Relaxed point defects in GdVO3 (Pnma)

Each is one defect in a periodic cell, named by the atoms that it adds and removes. Nearby atoms may have rearranged, and its site needn't be the most stable one. Unless it was free, the lattice is the bulk crystal's, which may come from another functional.

One O vacancy (Gd16O47V16, net moment 78 μB), relaxed in r2SCAN+U:
79
Lattice="0 0 10.6612 -5.7013 7.5902 5.3306 0 -15.1804 -21.3225" pbc="T T T"
O -0.192 -13.317 -16.607
Gd -3.235 -9.493 -16.085
O -1.103 -11.789 -14.369
O -2.624 -9.483 -13.892
V -2.846 -11.38 -13.325
Gd -0.37 -9.508 -13.277
O -4.595 -8.021 -12.286
O -1.763 -10.99 -11.708
O -1.755 -7.987 -11.724
O -0.209 -13.278 -11.213
Gd -3.239 -9.484 -10.771
V -5.694 -7.578 -10.679
V -0.001 -11.376 -10.65
O -3.946 -7.169 -9.606
O -1.069 -11.773 -9.028
O -1.084 -7.206 -9.042
O -2.649 -9.471 -8.571
Gd -5.337 -5.67 -8.105
V -2.84 -11.378 -7.99
V -2.869 -7.574 -7.998
V -2.855 -3.802 -7.99
Gd -0.444 -9.416 -7.926
O -3.078 -5.692 -7.428
O -4.609 -7.997 -6.942
O -4.611 -3.391 -6.93
O -1.73 -10.953 -6.416
O -1.761 -7.991 -6.396
O -1.763 -3.4 -6.368
O -0.214 -5.687 -5.907
V -5.696 -7.593 -5.353
Gd -3.236 -1.886 -5.437
Gd -2.462 -5.687 -5.237
O -5.487 -1.886 -4.764
O -3.936 -7.199 -4.283
O -3.962 -4.2 -4.237
O -1.091 -7.169 -3.728
O -1.096 -4.198 -3.713
O -2.648 -1.906 -3.234
Gd -5.336 -5.777 -2.803
V -2.836 -7.591 -2.666
V -2.831 -3.802 -2.666
Gd -0.386 -1.887 -2.589
O -3.091 -5.681 -2.097
O -4.598 -0.43 -1.628
O -1.788 -3.378 -1.051
O -1.747 -0.385 -1.078
O -0.227 -5.686 -0.564
V -5.651 -3.78 -0.051
V -0.003 -3.788 -0.005
Gd -3.17 -1.82 0.001
V -5.687 0 -0.003
V -5.699 3.792 0.001
Gd -2.473 -5.681 0.092
O -5.425 -1.849 0.543
O -3.917 -4.163 1.044
O -3.922 0.41 1.059
O -1.09 -4.191 1.61
O -1.113 0.382 1.582
O -2.637 -1.884 2.161
Gd -5.305 1.897 2.57
V -2.845 0.023 2.691
Gd -0.384 -1.916 2.771
O -3.058 1.909 3.244
O -4.615 -0.395 3.715
O -4.613 4.207 3.722
O -1.747 -0.4 4.274
V -5.697 0.008 5.315
Gd -2.415 1.928 5.445
O -5.502 5.695 5.891
O -3.934 0.416 6.373
O -3.939 3.411 6.381
O -1.089 0.399 6.931
Gd -5.307 1.905 7.892
V -2.855 -0.003 7.979
O -3.064 1.897 8.549
O -4.609 4.187 9.056
Gd -2.466 1.918 10.742
O -5.483 5.689 11.218
O -3.943 3.388 11.724
